Relaxed surfaces of Sr2O2K5 (P4/mmm)

Miller indices refer to the conventional cell with roughly a = 5.1 Å, c = 52.6 Å. A slab's termination, or an adsorbate's site, needn't be the most stable one. Unless it was free, the lattice is the bulk crystal's, which may come from another functional.

A (001) slab (15 K, 6 O and 6 Sr atoms), relaxed in r2SCAN with the first 17 atoms held:
27
Lattice="5.0775 0 0 0 5.0775 0 0 0 65.5486" pbc="T T F"
O 2.539 2.539 12.875
O 0 0 13.044
Sr 2.539 0 12.998
Sr 0 2.539 12.998
K 0 0 16.106
K 2.539 2.539 19.03
K 0 0 22.03
K 2.539 2.539 25.027
K 0 0 28.018
K 2.539 2.539 30.979
K 0 0 33.966
K 2.539 2.539 36.937
K 0 0 39.908
K 2.539 2.539 42.895
K 0 0 45.857
K 2.539 2.539 48.847
K 0 0 51.844
Sr 2.539 0 7.841
Sr 0 2.539 7.841
O 0 0 7.927
O 2.539 2.539 7.869
Sr 0 0 10.431
O 2.539 0 10.413
O 0 2.539 10.413
Sr 2.539 2.539 10.401
K 2.539 2.539 54.779
K 0 0 57.78

A (001) slab (15 K, 6 O and 6 Sr atoms), relaxed in r2SCAN with the first 20 atoms held:
27
Lattice="5.0775 0 0 0 5.0775 0 0 0 65.6868" pbc="T T F"
K 2.539 2.539 13.777
K 0 0 16.768
K 2.539 2.539 19.729
K 0 0 22.717
K 2.539 2.539 25.688
K 0 0 28.658
K 2.539 2.539 31.646
K 0 0 34.607
K 2.539 2.539 37.598
K 0 0 40.595
K 2.539 2.539 43.595
K 0 0 46.519
O 0 0 49.581
Sr 2.539 0 49.627
Sr 0 2.539 49.627
O 2.539 2.539 49.75
Sr 0 0 52.213
O 2.539 0 52.213
O 0 2.539 52.213
Sr 2.539 2.539 52.213
K 2.539 2.539 7.83
K 0 0 10.836
O 2.539 2.539 54.674
O 0 0 54.845
Sr 2.539 0 54.803
Sr 0 2.539 54.803
K 0 0 57.988
